Relaxed surfaces of Cu2WSe4 (I-42m)

Miller indices refer to the conventional cell with roughly a = 5.6 Å, c = 11.2 Å. A slab's termination, or an adsorbate's site, needn't be the most stable one. Unless it was free, the lattice is the bulk crystal's, which may come from another functional.

A (001) slab (6 Cu, 12 Se and 3 W atoms), relaxed in r2SCAN+rVV10:
21
Lattice="5.5172 0 0 0 5.5172 0 0 0 28.3555" pbc="T T F"
Se 4.17 1.347 7.365
Se 1.347 4.17 7.365
W 0 0 8.761
Cu 2.759 0 8.774
Cu 0 2.759 8.774
Se 1.338 1.338 10.181
Se 4.179 4.179 10.181
Se 4.101 1.416 12.769
Se 1.416 4.101 12.769
Cu 2.759 0 14.178
Cu 0 2.759 14.178
W 2.759 2.759 14.178
Se 1.416 1.416 15.587
Se 4.101 4.101 15.587
Se 4.179 1.338 18.174
Se 1.338 4.179 18.174
W 0 0 19.595
Cu 2.759 0 19.582
Cu 0 2.759 19.582
Se 1.347 1.347 20.991
Se 4.17 4.17 20.991
